Relaxed structures: WS2 on ZrS3

In the stack, the two sheets are strained by up to about 3% to share a cell.

The stack (S82W17Zr16), relaxed in r2SCAN+rVV10:
115
Lattice="11.1902 0 0 4.8369 13.3417 0 0 0 26.4061" pbc="T T F"
S 2.527 0.112 6.991
S 10.672 1.086 6.996
S 8.727 1.78 6.991
S 5.682 2.754 6.996
S 3.736 3.448 6.991
S 11.882 4.422 6.996
S 9.936 5.116 6.991
S 6.891 6.089 6.996
S 4.945 6.783 6.99
S 13.091 7.757 6.996
S 11.145 8.451 6.991
S 8.1 9.425 6.996
S 6.155 10.119 6.991
S 14.3 11.092 6.996
S 12.354 11.786 6.991
S 9.31 12.76 6.996
Zr 4.103 1.435 8.589
Zr 10.302 3.103 8.589
Zr 5.311 4.771 8.59
Zr 11.511 6.439 8.589
Zr 6.52 8.106 8.589
Zr 12.72 9.774 8.59
Zr 7.73 11.442 8.59
Zr 13.929 13.109 8.589
S 6.594 0.6 9.443
S 1.607 2.269 9.44
S 7.803 3.935 9.44
S 2.814 5.605 9.442
S 9.014 7.272 9.438
S 4.022 8.936 9.441
S 10.224 10.607 9.441
S 5.23 12.274 9.439
S 9.693 1.438 10.475
S 4.703 3.106 10.477
S 10.904 4.775 10.474
S 5.911 6.443 10.476
S 12.112 8.109 10.477
S 7.121 9.775 10.473
S 13.32 11.444 10.476
S 8.331 13.114 10.475
Zr 0.995 0.604 11.323
Zr 7.195 2.273 11.328
Zr 2.208 3.939 11.328
Zr 8.403 5.609 11.324
Zr 3.413 7.274 11.332
Zr 9.614 8.937 11.327
Zr 4.621 10.607 11.324
Zr 10.823 12.275 11.329
S 7.568 0.258 12.92
S 5.62 0.949 12.932
S 2.558 1.928 12.94
S 11.805 2.628 12.903
S 8.776 3.603 12.912
S 6.828 4.293 12.92
S 3.787 5.264 12.926
S 13.026 5.947 12.93
S 9.978 6.92 12.928
S 8.035 7.622 12.928
S 4.987 8.599 12.935
S 14.23 9.29 12.926
S 11.176 10.262 12.936
S 9.228 10.953 12.899
S 6.205 11.921 12.897
S 15.45 12.622 12.92
S 6.762 0.427 16.3
S 3.762 1.207 16.292
S 0.752 1.987 16.292
S 8.934 2.771 16.29
S 5.924 3.556 16.286
S 2.917 4.344 16.279
S 11.105 5.132 16.272
S 8.099 5.916 16.272
S 5.091 6.704 16.273
S 13.276 7.492 16.275
S 10.268 8.28 16.275
S 7.26 9.068 16.279
S 4.258 9.853 16.285
S 12.444 10.636 16.287
S 9.435 11.42 16.295
S 6.427 12.204 16.298
S 14.604 12.986 16.297
W 2.487 2.528 17.846
W 10.67 3.316 17.841
W 7.662 4.099 17.839
W 4.655 4.886 17.836
W 12.838 5.67 17.834
W 9.834 6.455 17.832
W 6.827 7.241 17.832
W 3.821 8.026 17.835
W 12.004 8.811 17.835
W 8.996 9.595 17.841
W 5.992 10.38 17.847
W 14.174 11.165 17.85
W 0.314 0.176 17.853
W 8.499 0.961 17.855
W 5.49 1.745 17.854
W 11.169 11.948 17.853
W 8.162 12.735 17.854
S 6.764 0.427 19.414
S 3.756 1.213 19.411
S 0.75 1.999 19.405
S 8.936 2.786 19.405
S 5.929 3.572 19.401
S 2.921 4.354 19.396
S 11.105 5.138 19.395
S 8.1 5.921 19.391
S 5.094 6.706 19.393
S 13.275 7.488 19.392
S 10.27 8.272 19.394
S 7.263 9.055 19.4
S 4.256 9.841 19.403
S 12.439 10.622 19.405
S 9.433 11.409 19.41
S 6.426 12.198 19.41
S 14.608 12.983 19.412
